Relaxed structures from a DFT study of one N2 molecule in organosilicate glass (SiCOH) with two methyl groups to three Si (modelled as Si27C18O45H54)

They can include metastable forms, forms that only their symmetry keeps from distorting, and reference structures, such as a clean host or a free molecule. Many lattices were held, and may come from another functional. Learned potentials proposed many of the starting structures, and made any amorphous part.

A cell of the film with one added N2 (18 C, 54 H, 2 N, 45 O and 27 Si atoms), relaxed in r2SCAN+rVV10:
146
Lattice="12.2926 -0.1886 -0.4651 -0.1906 12.2777 -0.1508 -0.4662 -0.141 12.1896" pbc="T T T"
C 3.061 7.055 -0.206
O 5.141 8.951 -0.174
O 11.075 10.499 -0.243
O 10.494 2.575 -0.042
H 8.982 5.245 0.038
Si 2.162 11.371 -0.009
Si 5.027 0.537 0.06
H 3.746 6.307 0.21
H 2.058 6.827 0.166
O 0.819 2.395 0.291
H 10.726 5.307 0.292
Si 3.605 8.732 0.298
H 8.758 12.094 0.322
O 3.565 0.077 0.582
O 5.494 3.667 0.623
C 9.763 5.593 0.723
Si 11.808 2.081 0.786
O 7.991 2.72 0.786
Si 9.624 7.4 0.927
O 7.122 10.235 0.986
Si 11.841 11.235 0.972
O 11.617 0.513 1.186
O 1.146 11.264 1.237
O 5.884 1.164 1.295
Si 6.511 2.675 1.424
O 8.114 7.814 1.401
H 9.637 5.055 1.665
O 3.477 8.96 1.891
O 10.66 8.006 2.053
Si 7.647 9.2 2.116
C 12.046 3.114 2.289
O 11.461 10.533 2.375
H 0.005 4.332 2.474
H 1.908 6.414 2.837
H 7.349 0.029 2.931
H 11.142 3.151 2.904
H 0.757 7.763 2.876
O 8.955 9.827 2.853
O 6.596 3.109 2.967
Si 10.517 9.357 2.978
H 2.56 0.514 3.071
H 3.546 3.403 3.063
O 6.48 8.95 3.182
H 0.571 2.913 3.369
C 1.635 7.333 3.368
Si 3.07 8.481 3.388
H 4.166 5.015 3.474
C 4.029 3.995 3.85
H 8.981 4.509 3.765
C 7.595 0.166 3.987
O 4.339 7.67 4.014
C 2.299 0.351 4.12
H 8.199 1.075 4.078
H 1.235 0.096 4.173
H 8.017 11.598 4.156
Si 5.656 3.267 4.305
O 2.75 9.813 4.259
O 6.745 6.627 4.372
H 1.347 7.045 4.384
Si 5.89 8.008 4.37
O 4.727 11.557 4.4
H 9.725 5.946 4.486
H 2.462 1.284 4.671
H 3.351 4.039 4.708
C 9.104 5.07 4.698
C 10.999 9.046 4.721
Si 3.146 11.319 4.733
N 10.888 0.408 4.785
Si 6.092 0.303 5.025
N 10.995 1.492 5.009
O 5.465 1.81 4.991
H 10.411 8.238 5.167
H -0.233 8.971 5.249
O 6.484 4.198 5.347
Si 7.437 5.517 5.34
H 10.841 9.951 5.317
H 9.644 4.427 5.401
C 5.968 8.859 5.985
H 5.342 9.753 5.957
H 6.984 9.167 6.242
O 2.945 11.398 6.342
O 6.506 -0.035 6.561
H 8.368 2.188 6.639
H 4.499 5.275 6.711
O 7.505 6.115 6.842
H 5.608 8.213 6.791
H 11.855 0.549 7.407
H 3.546 3.945 7.394
C 8.814 2.198 7.639
C 4.076 4.874 7.635
H 9.416 1.291 7.748
H 9.485 3.06 7.7
H 3.235 8.648 7.753
Si 3.17 11.084 7.912
H 3.342 5.592 8.017
H 1.578 9.212 8.009
Si 6.201 11.825 7.958
H -0.483 11.288 8.083
C 2.622 9.37 8.303
O 7.305 10.685 8.283
O 4.737 11.251 8.298
H 9.978 5.869 8.418
Si 7.604 6.472 8.423
O 6.394 3.389 8.463
O 7.623 8.086 8.569
C -0.328 0.01 8.68
H 11.068 -0.133 8.843
O 2.532 -0.073 8.896
Si 7.475 2.27 8.906
Si 5.371 4.568 8.903
O 6.719 0.836 9.027
C 9.148 5.753 9.124
O 6.259 5.914 9.165
H 9.035 4.689 9.347
H 11.425 7.751 9.309
Si 7.707 9.51 9.311
H 2.71 9.157 9.373
Si 1.182 0.365 9.668
H 0.646 4.953 9.831
O 9.231 9.778 9.79
H 11.444 3.954 9.878
O 1.287 1.948 10.02
C 11.735 8.497 10.048
H 0.001 9.472 10
H 9.424 6.251 10.057
O 4.636 4.133 10.285
O 8.066 2.656 10.382
O 6.718 9.515 10.581
C 0.148 4.457 10.671
H 2.593 6.791 10.896
Si 10.254 9.172 10.898
O 0.891 11.806 10.911
H 9.183 -0.22 11.042
H 7.437 -0.11 11.242
O 4.403 1.596 11.156
H 0.13 8.203 11.213
Si 1.108 2.999 11.25
Si 4.155 3.186 11.479
H 0.015 5.199 11.465
O 5.112 11.387 11.476
C 8.391 0.165 11.69
O 9.477 7.985 11.695
Si 8.501 1.982 11.805
O 2.588 3.439 11.777
O 2.253 9.767 11.781
Si 5.792 9.951 11.81

A cell of the film with one added N2 (18 C, 54 H, 2 N, 45 O and 27 Si atoms), relaxed in r2SCAN+rVV10:
146
Lattice="12.2926 -0.1886 -0.4651 -0.1906 12.2777 -0.1508 -0.4662 -0.141 12.1896" pbc="T T T"
Si 8.94 2.153 -0.365
Si 6.237 10.125 -0.364
C 3.053 7.077 -0.183
O 5.118 8.986 -0.152
O 11.051 10.489 -0.23
O 10.457 2.619 0.002
Si 2.129 11.388 -0.017
Si 4.995 0.564 0.07
H 8.98 5.262 0.056
H 3.742 6.341 0.246
H 2.048 6.842 0.181
O 0.781 2.466 0.314
Si 3.58 8.764 0.307
H 8.73 12.12 0.333
H 10.716 5.328 0.352
O 3.529 0.098 0.574
O 5.447 3.692 0.643
Si 11.776 2.103 0.809
O 7.944 2.74 0.792
C 9.742 5.614 0.76
Si 9.599 7.422 0.944
O 7.103 10.268 1
Si 11.816 11.246 0.969
O 11.595 0.522 1.145
O 1.121 11.268 1.236
O 5.838 1.189 1.315
Si 6.468 2.7 1.439
O 8.09 7.843 1.414
H 9.595 5.078 1.7
O 3.437 9.007 1.898
O 10.636 8.042 2.064
Si 7.621 9.229 2.128
C 12.011 3.05 2.369
O 11.428 10.575 2.386
H -0.123 4.304 2.636
H 1.865 6.461 2.876
H 0.725 7.819 2.884
O 8.927 9.853 2.87
H 7.379 0.113 2.962
H 2.526 0.514 3.047
H 11.137 2.957 3.024
O 6.565 3.139 2.979
Si 10.491 9.392 2.989
H 3.518 3.437 3.085
O 6.451 8.981 3.19
H 0.591 2.862 3.378
C 1.597 7.392 3.388
Si 3.04 8.531 3.398
H 4.127 5.046 3.522
H 8.983 4.557 3.797
C 3.999 4.018 3.88
C 7.601 0.188 4.029
O 4.305 7.709 4.018
C 2.295 0.398 4.109
H 1.228 0.175 4.209
H 8.249 1.058 4.184
H 7.973 11.575 4.169
Si 5.632 3.295 4.321
O 2.732 9.861 4.277
O 6.71 6.659 4.381
H 1.3 7.127 4.408
Si 5.857 8.042 4.378
O 4.72 11.592 4.402
H 9.705 5.998 4.536
H 2.501 1.348 4.616
H 3.323 4.042 4.742
C 9.082 5.119 4.732
C 10.975 9.108 4.736
Si 3.136 11.37 4.737
Si 6.082 0.334 5.043
O 5.456 1.84 5.01
H 10.393 8.305 5.199
H -0.255 9.044 5.276
H 10.806 10.022 5.315
O 6.463 4.23 5.358
H 9.607 4.479 5.448
Si 7.404 5.556 5.353
C 5.933 8.892 5.994
H 5.308 9.786 5.965
H 6.949 9.198 6.253
O 2.939 11.467 6.347
O 6.477 -0.009 6.582
N 0.397 4.965 6.595
H 8.35 2.263 6.656
H 4.47 5.298 6.729
H 5.57 8.245 6.798
N 0.071 5.972 6.938
O 7.46 6.153 6.854
H 11.889 0.483 7.312
H 3.509 3.982 7.431
H 9.371 1.298 7.734
C 8.795 2.226 7.656
H 9.492 3.066 7.748
C 4.052 4.906 7.66
H 3.193 8.693 7.739
H 11.772 11.071 7.687
H 1.535 9.271 7.946
Si 3.143 11.13 7.915
H 3.331 5.636 8.047
Si 6.173 11.855 7.979
C 11.947 -0.169 8.189
C 2.57 9.417 8.276
O 7.282 10.72 8.305
O 4.709 11.277 8.32
H 9.953 5.933 8.403
Si 7.575 6.507 8.434
O 6.378 3.422 8.478
O 7.588 8.12 8.579
H 11.033 -0.041 8.778
O 2.509 -0.031 8.911
Si 7.456 2.299 8.922
Si 5.354 4.597 8.923
O 6.69 0.869 9.045
C 9.13 5.79 9.112
O 6.24 5.943 9.187
H 9.03 4.72 9.31
H 11.399 7.749 9.309
H 2.621 9.194 9.345
Si 7.682 9.539 9.326
Si 1.144 0.393 9.668
H 11.436 4.01 9.831
O 9.209 9.791 9.8
H 0.655 5.019 9.856
O 1.223 1.975 10.032
H -0.021 9.465 10.007
H 9.408 6.267 10.056
C 11.708 8.492 10.052
O 4.619 4.162 10.303
O 8.049 2.684 10.398
O 6.697 9.544 10.599
C 0.127 4.506 10.666
H 2.598 6.802 10.92
Si 10.23 9.171 10.903
O 0.848 11.829 10.91
H 9.192 -0.183 11.07
H 7.439 -0.087 11.232
O 4.378 1.623 11.167
H 0.098 8.192 11.218
Si 1.068 3.039 11.255
Si 4.124 3.213 11.489
H -0.037 5.231 11.469
O 5.093 11.42 11.489
C 8.381 0.193 11.701
O 9.451 7.985 11.701
O 2.555 3.468 11.768
O 2.227 9.787 11.769

A cell of the film with one added N2 (18 C, 54 H, 2 N, 45 O and 27 Si atoms), relaxed in r2SCAN+rVV10:
146
Lattice="12.2926 -0.1886 -0.4651 -0.1906 12.2777 -0.1508 -0.4662 -0.141 12.1896" pbc="T T T"
Si 6.241 10.126 -0.36
C 3.063 7.073 -0.177
O 11.051 10.485 -0.238
O 5.127 8.984 -0.144
O 10.464 2.606 -0.01
H 8.957 5.268 0.04
Si 2.136 11.384 -0.017
Si 4.997 0.562 0.075
H 3.76 6.341 0.246
H 2.063 6.833 0.195
O 0.789 2.463 0.332
H 10.693 5.31 0.346
Si 3.587 8.762 0.31
H 8.741 12.114 0.323
O 3.533 0.095 0.583
O 5.46 3.692 0.638
C 9.721 5.607 0.749
Si 11.774 2.094 0.814
O 7.954 2.736 0.785
Si 9.595 7.416 0.94
O 7.108 10.274 1.002
Si 11.818 11.236 0.964
O 11.596 0.512 1.146
O 1.123 11.259 1.231
O 5.844 1.189 1.316
Si 6.479 2.698 1.435
O 8.087 7.845 1.407
H 9.559 5.068 1.685
O 3.437 9.009 1.899
O 10.632 8.028 2.063
Si 7.623 9.229 2.127
H 12.094 4.111 2.191
C 11.979 3.038 2.379
O 11.431 10.56 2.379
H 1.869 6.461 2.873
H 0.725 7.816 2.89
O 8.931 9.845 2.873
H 7.397 0.12 2.963
H 2.525 0.518 3.045
H 11.111 2.904 3.033
O 6.578 3.138 2.975
Si 10.494 9.38 2.986
H 3.533 3.442 3.075
O 6.452 8.98 3.188
H 0.574 2.882 3.385
C 1.6 7.39 3.389
Si 3.041 8.53 3.399
H 4.146 5.049 3.512
H 8.995 4.557 3.799
C 4.014 4.022 3.871
C 7.613 0.191 4.032
O 4.307 7.707 4.015
C 2.295 0.396 4.107
H 1.229 0.167 4.205
H 8.258 1.062 4.195
H 7.984 11.578 4.172
Si 5.644 3.295 4.316
O 2.737 9.86 4.279
O 6.711 6.657 4.378
H 1.309 7.118 4.409
Si 5.858 8.04 4.375
O 4.724 11.595 4.39
H 9.702 6.016 4.516
H 2.495 1.344 4.617
H 3.335 4.05 4.73
C 9.091 5.131 4.726
C 10.987 9.097 4.731
Si 3.142 11.371 4.733
Si 6.088 0.333 5.038
O 5.463 1.84 5.005
H 10.415 8.289 5.197
Si 7.411 5.558 5.35
H -0.24 9.044 5.264
H 10.813 10.009 5.312
O 6.476 4.227 5.354
H 9.629 4.507 5.448
C 5.932 8.891 5.992
H 5.311 9.788 5.96
H 6.948 9.193 6.256
O 2.949 11.473 6.342
O 6.475 -0.014 6.579
H 8.347 2.339 6.646
N 0.401 5.122 6.561
H 4.46 5.287 6.721
H 5.563 8.245 6.793
O 7.464 6.155 6.851
N 0.009 6.026 7.077
H 11.891 0.486 7.315
H 3.511 3.958 7.414
C 8.793 2.233 7.641
C 4.043 4.887 7.649
H 9.328 1.278 7.67
H 3.188 8.706 7.727
H 11.744 11.081 7.72
H 9.527 3.036 7.77
Si 3.144 11.14 7.912
H 3.313 5.607 8.035
H 1.532 9.283 7.96
Si 6.174 11.854 7.977
C 11.94 -0.152 8.203
C 2.572 9.428 8.275
O 7.28 10.716 8.303
O 4.708 11.285 8.323
H 9.947 5.961 8.434
Si 7.564 6.503 8.433
O 6.375 3.417 8.477
O 7.575 8.116 8.58
H 11.03 0.004 8.792
O 2.504 -0.019 8.899
Si 7.459 2.299 8.915
Si 5.343 4.589 8.915
O 6.697 0.868 9.04
C 9.113 5.787 9.122
O 6.223 5.939 9.175
H 9.023 4.711 9.288
H 11.41 7.733 9.318
H 2.639 9.201 9.343
Si 7.68 9.535 9.325
Si 1.146 0.4 9.671
O 9.21 9.78 9.794
H 11.427 4.011 9.872
H 0.643 5.011 9.867
O 1.231 1.979 10.046
H -0.023 9.46 9.996
H 9.365 6.243 10.083
C 11.713 8.488 10.051
O 4.61 4.155 10.297
O 8.059 2.682 10.388
O 6.699 9.546 10.601
C 0.126 4.505 10.689
H 2.6 6.799 10.925
Si 10.232 9.164 10.898
O 0.861 11.826 10.907
H 9.181 -0.189 11.05
H 7.431 -0.09 11.234
O 4.373 1.621 11.171
H 0.108 8.203 11.222
Si 1.072 3.039 11.273
Si 4.126 3.212 11.492
H -0.02 5.236 11.491
O 5.092 11.419 11.491
C 8.38 0.188 11.692
O 9.455 7.979 11.699
Si 8.479 2.006 11.815
O 2.56 3.469 11.784
O 2.237 9.785 11.767

A cell of the film with one added N2 (18 C, 54 H, 2 N, 45 O and 27 Si atoms), relaxed in r2SCAN+rVV10:
146
Lattice="12.0639 -0.3809 0.3076 -0.384 12.4813 -0.1706 0.303 -0.1637 11.7878" pbc="T T T"
O 5.467 1.687 0.247
N 5.36 8.224 0.175
H 4.977 11.123 0.177
Si 6.746 0.697 0.29
Si 3.952 2.26 0.279
H 10.905 2.487 0.282
C 11.88 2.978 0.341
H 6.71 10.752 0.255
H 0.485 2.694 0.593
O 8.882 8.998 0.624
C 5.936 11.453 0.588
O 11.606 11.81 0.647
Si 7.506 5.09 0.655
O 2.936 1.104 0.811
O 2.262 8.033 0.824
O 0.238 9.701 0.883
O 1.223 5.606 0.971
Si 11.78 4.636 1.13
O 8.059 6.534 1.106
O 8.425 3.871 1.244
O 6.036 4.91 1.305
O 7.814 1.262 1.378
O 3.872 3.432 1.402
Si 0.047 11.183 1.507
O 3.727 6.048 1.608
Si 2.239 6.652 1.656
H 5.882 11.359 1.677
Si 8.557 7.915 1.803
Si 4.597 4.745 1.978
O 1.477 11.695 2.076
Si 8.345 2.541 2.167
Si 2.603 0.658 2.349
H 10.883 7.337 2.31
O 11.115 4.584 2.618
O 9.849 2.272 2.74
O 7.324 8.582 2.655
C 9.997 7.61 2.888
O 1.563 1.729 3.009
O 11.032 10.788 3.005
H 4.861 1.312 3.097
H 4.237 12.039 3.066
O 1.791 6.904 3.184
C 4.139 0.531 3.361
H 10.243 8.513 3.449
O 7.393 2.806 3.463
Si 10.576 3.445 3.627
O 4.719 4.592 3.592
H 9.799 6.804 3.6
O 5.747 6.948 3.993
H 8.954 0.06 4.115
Si 6.649 8.294 4.087
H 8.289 10.814 4.189
H 3.911 0.659 4.422
Si 0.711 1.94 4.384
O 3.023 8.937 4.372
O 11.784 2.831 4.482
Si 1.865 7.799 4.515
O 5.637 9.497 4.512
Si 10.65 11.368 4.482
O 9.422 4.038 4.622
C 8.844 11.68 4.563
Si 5.511 5.503 4.672
Si 7.867 3.551 4.843
O 0.429 8.471 4.752
O 11.884 0.235 4.969
O 6.938 4.86 5.054
O 7.814 8.093 5.177
Si 4.239 9.419 5.355
H 2.492 3.116 5.591
O 11.104 10.276 5.588
H 2.922 11.452 5.641
H 8.525 11.858 5.595
C 1.797 2.303 5.826
O 2.268 6.865 5.793
O 4.63 5.652 6.019
H 4.628 11.779 5.993
H 2.38 1.428 6.132
Si 11.531 8.822 6.149
C 3.823 11.049 6.113
H 6.672 1.933 6.194
H 8.416 1.665 6.348
C 7.643 2.435 6.283
O 10.202 7.9 6.319
O 4.385 8.256 6.512
Si 8.607 8.054 6.59
H 1.19 2.614 6.684
Si 3.653 6.792 6.664
H 7.631 3.008 7.215
H 8.327 5.705 7.219
H 3.623 10.932 7.183
O 8.355 9.498 7.298
H 1.193 10.141 7.281
C 0.382 9.417 7.426
C 8.041 6.668 7.652
H 6.953 6.672 7.777
H 0.828 8.479 7.77
H 5.793 11.197 8.063
H 12.012 6.033 8.295
C 3.346 6.371 8.42
H 0.254 -0.027 8.529
H 9.145 2.39 8.498
H 2.944 5.356 8.499
H 11.804 9.414 8.535
H 5.584 9.495 8.506
H 10.775 1.71 8.589
H 8.503 6.755 8.639
Si 7.926 10.21 8.683
O 8.69 11.656 8.707
C 6.104 10.422 8.77
H 2.637 7.056 8.896
H 10.879 4.857 8.958
H 0.539 5.101 9.015
H 4.283 6.404 8.985
C 9.868 1.921 9.165
C 11.784 5.433 9.181
H 1.277 12.117 9.382
C 0.677 0.11 9.531
H 0.827 1.182 9.697
H 3.701 1.886 9.679
H 2.034 10.195 9.753
H 5.78 10.732 9.766
H 10.124 2.644 9.947
O 8.428 9.293 9.939
Si 9.211 0.395 9.951
H 4.515 3.42 10.028
H 8.711 4.864 10.162
H 7.047 5.457 10.16
H 3.511 9.412 10.319
C 3.773 2.706 10.401
H 2.805 3.215 10.443
H 7.374 3.723 10.377
O 10.24 7.434 10.436
O 7.746 0.648 10.608
C 7.726 4.733 10.618
C 2.594 9.913 10.649
Si 11.527 6.464 10.684
O 0.758 7.776 10.69
O 10.86 9.983 10.676
H 0.51 3.294 10.802
N 5.722 7.663 10.925
Si 9.679 8.889 10.878
Si 11.227 11.549 10.967
O 10.224 -0.079 11.143
H 2.875 10.825 11.187
Si 1.586 8.767 11.678
O 11.236 5.512 11.98

A cell of the film with one added N2 (18 C, 54 H, 2 N, 45 O and 27 Si atoms), relaxed in r2SCAN+rVV10:
146
Lattice="12.0639 -0.3809 0.3076 -0.384 12.4813 -0.1706 0.303 -0.1637 11.7878" pbc="T T T"
H 6.572 10.807 0.203
Si 3.932 2.371 0.311
C 11.829 2.945 0.29
C 5.744 11.508 0.358
H 0.417 2.649 0.548
Si 7.447 5.136 0.712
O 8.913 9.01 0.693
O 11.594 11.815 0.692
O 2.951 1.167 0.801
O 2.232 7.95 0.851
O 0.278 9.7 0.865
O 1.18 5.532 0.994
O 8.336 3.829 1.139
Si 11.73 4.595 1.094
O 8.164 6.518 1.118
O 7.621 1.26 1.333
H 5.453 11.432 1.41
Si 0.097 11.172 1.51
O 4.078 3.337 1.61
O 6.084 5.046 1.575
O 3.678 5.948 1.653
Si 2.198 6.573 1.685
Si 8.615 7.895 1.849
O 1.545 11.693 2.025
Si 8.225 2.525 2.097
Si 4.625 4.746 2.151
Si 2.636 0.671 2.329
H 10.948 7.339 2.321
O 11.021 4.529 2.56
O 9.726 2.225 2.669
O 7.361 8.498 2.717
C 10.07 7.598 2.917
H 4.962 1.207 2.989
O 1.566 1.704 3.001
O 11.133 10.741 3.049
O 1.752 6.825 3.216
H 4.172 11.999 3.189
C 4.171 0.541 3.348
O 7.297 2.835 3.401
H 10.319 8.495 3.486
Si 10.488 3.379 3.557
H 9.89 6.78 3.62
O 4.651 4.647 3.771
H 9.016 0.008 4.1
H 8.377 10.751 4.094
O 5.878 6.89 4.19
Si 6.755 8.249 4.188
O 3.167 8.794 4.304
H 3.966 0.834 4.383
Si 0.694 1.93 4.359
O 11.702 2.751 4.389
Si 1.936 7.746 4.518
Si 10.708 11.326 4.508
C 8.895 11.612 4.529
O 9.361 3.979 4.576
O 5.739 9.45 4.607
Si 7.83 3.436 4.83
O 0.568 8.541 4.77
Si 5.531 5.465 4.856
O 11.93 0.198 5.005
O 6.89 4.69 5.233
O 7.969 8.116 5.233
Si 4.287 9.37 5.35
H 2.412 3.24 5.521
H 2.862 11.355 5.511
H 8.525 11.746 5.55
O 11.138 10.249 5.637
C 1.758 2.401 5.785
O 2.305 6.828 5.819
H 4.55 11.782 5.832
H 6.902 1.482 5.946
C 3.784 11.022 6
H 2.385 1.565 6.113
C 7.738 2.16 6.15
H 8.65 1.56 6.21
O 4.671 5.665 6.209
Si 11.638 8.814 6.183
O 10.363 7.813 6.334
H 1.139 2.709 6.635
Si 8.776 7.997 6.634
O 4.366 8.278 6.578
Si 3.648 6.813 6.758
H 7.554 2.623 7.123
H 3.597 10.958 7.076
H 8.485 5.639 7.211
O 8.601 9.423 7.394
H 1.245 10.183 7.352
C 0.463 9.424 7.471
H 5.982 10.958 7.644
H 7.09 6.582 7.748
C 8.181 6.592 7.652
H 0.942 8.498 7.803
N 4.948 1.453 8.094
H 11.916 6.097 8.258
H 9.233 2.35 8.389
C 3.282 6.461 8.518
H 5.705 9.422 8.47
H 0.327 -0.062 8.571
H 10.879 1.75 8.631
H 2.917 5.436 8.633
H 11.858 9.377 8.577
C 6.207 10.391 8.553
H 8.616 6.667 8.653
Si 8.026 10.198 8.686
O 8.773 11.652 8.707
N 4.608 0.687 8.825
H 10.816 4.9 8.939
H 0.488 5.149 8.936
H 2.534 7.138 8.94
C 9.922 1.937 9.127
C 11.725 5.479 9.141
H 4.197 6.553 9.115
H 5.782 10.934 9.399
H 1.317 12.069 9.467
C 0.729 0.084 9.58
H 0.895 1.155 9.733
H 2.186 10.072 9.728
Si 9.263 0.417 9.924
H 10.085 2.698 9.899
H 2.987 2.511 9.985
O 8.399 9.345 10.031
H 4.332 3.656 10.118
H 8.378 4.916 10.138
H 6.81 5.703 10.345
H 6.944 3.929 10.443
H 3.623 9.323 10.432
O 7.779 0.688 10.526
O 10.223 7.465 10.463
C 3.539 3.15 10.679
C 7.436 4.876 10.693
Si 11.504 6.477 10.671
O 0.752 7.763 10.686
C 2.681 9.826 10.672
O 10.85 10.006 10.71
H 0.478 3.262 10.759
Si 9.672 8.915 10.936
Si 11.238 11.565 11
O 10.252 -0.031 11.148
H 2.854 3.914 11.062
H 2.916 10.76 11.193
H 5.201 11.012 11.54
O 5.699 1.604 11.742
Si 1.61 8.72 11.684
Si 6.949 0.58 11.921
O 11.226 5.496 11.945
H 11.152 2.304 12.004

A cell of the film with one added N2 (18 C, 54 H, 2 N, 45 O and 27 Si atoms), relaxed in r2SCAN+rVV10:
146
Lattice="12.0639 -0.3809 0.3076 -0.384 12.4813 -0.1706 0.303 -0.1637 11.7878" pbc="T T T"
H 4.86 11.112 0.098
O 5.417 1.683 0.153
Si 6.67 0.66 0.272
Si 3.935 2.315 0.328
H 10.922 2.464 0.253
C 11.898 2.954 0.295
H 6.578 10.711 0.273
H 0.507 2.676 0.548
O 8.892 8.971 0.646
C 5.8 11.427 0.559
Si 7.453 5.085 0.664
O 11.643 11.816 0.663
O 2.909 1.161 0.847
O 2.278 7.985 0.823
O 0.301 9.705 0.878
O 1.244 5.562 0.974
O 8.343 3.783 1.104
Si 11.797 4.617 1.071
O 8.173 6.466 1.069
O 7.707 1.199 1.407
O 3.976 3.407 1.529
O 6.076 4.996 1.505
Si 0.089 11.178 1.512
H 5.684 11.348 1.644
O 3.719 6.023 1.72
Si 2.229 6.623 1.684
Si 8.604 7.85 1.8
Si 8.268 2.517 2.114
Si 4.622 4.752 2.12
O 1.505 11.71 2.1
H 10.945 7.335 2.297
Si 2.582 0.699 2.38
O 11.073 4.575 2.529
O 9.774 2.273 2.698
O 7.336 8.433 2.661
C 10.057 7.586 2.881
O 1.5 1.733 3.028
O 11.065 10.748 2.998
H 4.841 1.381 3.11
O 1.72 6.899 3.191
H 4.204 12.119 3.173
C 4.112 0.62 3.409
O 7.327 2.854 3.402
H 10.284 8.495 3.439
Si 10.513 3.466 3.552
H 9.882 6.775 3.593
O 4.691 4.578 3.734
H 8.873 -0.084 3.995
H 8.304 10.653 4.003
Si 6.746 8.2 4.141
O 5.904 6.82 4.176
O 3.114 8.858 4.32
Si 0.598 1.95 4.369
O 11.704 2.858 4.437
Si 10.6 11.339 4.444
C 8.777 11.538 4.439
H 3.876 0.81 4.46
O 9.36 4.107 4.518
Si 1.891 7.797 4.512
O 5.718 9.397 4.535
Si 7.878 3.459 4.822
Si 5.522 5.406 4.849
O 0.509 8.569 4.77
O 11.73 0.267 4.916
O 7.968 8.114 5.181
O 6.858 4.621 5.299
Si 4.294 9.371 5.33
H 2.977 11.418 5.535
H 8.382 11.668 5.45
O 11.093 10.309 5.595
H 2.371 3.061 5.652
O 2.269 6.865 5.801
H 4.69 11.755 5.829
H 7.258 1.346 5.884
C 1.635 2.275 5.854
C 3.886 11.036 6.009
H 8.972 1.687 6.145
C 7.977 2.141 6.103
H 2.169 1.374 6.174
O 4.611 5.639 6.161
Si 11.597 8.886 6.173
O 10.316 7.906 6.382
O 4.377 8.26 6.542
Si 8.715 8.062 6.619
H 1.008 2.603 6.69
Si 3.625 6.811 6.722
N 4.833 2.401 6.958
H 7.738 2.547 7.089
H 3.714 10.981 7.088
H 8.422 5.709 7.219
O 8.452 9.503 7.328
H 1.241 10.271 7.3
C 0.452 9.523 7.441
N 4.849 1.586 7.715
H 7.026 6.661 7.738
C 8.118 6.667 7.65
H 0.925 8.595 7.777
H 5.881 11.224 7.972
H 12.004 6.114 8.228
H 5.643 9.531 8.431
H 0.234 -0.01 8.548
C 3.279 6.468 8.488
H 9.071 2.431 8.598
H 2.918 5.442 8.616
H 11.863 9.49 8.555
H 10.734 1.833 8.678
H 8.546 6.748 8.654
Si 7.981 10.231 8.692
C 6.159 10.458 8.703
O 8.759 11.671 8.736
H 10.871 4.938 8.891
H 0.536 5.152 8.91
H 2.536 7.147 8.915
C 11.789 5.498 9.106
H 4.202 6.567 9.071
C 9.814 1.978 9.255
H 1.268 12.095 9.374
C 0.678 0.111 9.543
H 0.852 1.178 9.714
H 2.168 10.141 9.736
H 5.795 10.787 9.678
H 3.269 2.186 9.85
Si 9.22 0.403 9.995
O 8.427 9.314 9.97
H 10.027 2.69 10.06
H 4.461 3.48 10.065
H 8.411 4.885 10.096
H 6.815 5.619 10.285
H 7.005 3.851 10.389
O 10.261 7.458 10.427
H 3.625 9.402 10.411
O 7.736 0.585 10.626
C 3.653 2.928 10.556
C 7.465 4.814 10.642
Si 11.555 6.49 10.638
O 0.786 7.797 10.668
C 2.679 9.889 10.67
O 10.856 10.002 10.712
H 0.519 3.256 10.751
H 2.852 3.638 10.787
Si 9.684 8.898 10.899
Si 11.238 11.564 10.994
O 10.244 -0.048 11.188
H 2.908 10.82 11.201
Si 1.634 8.753 11.675
O 11.288 5.499 11.906
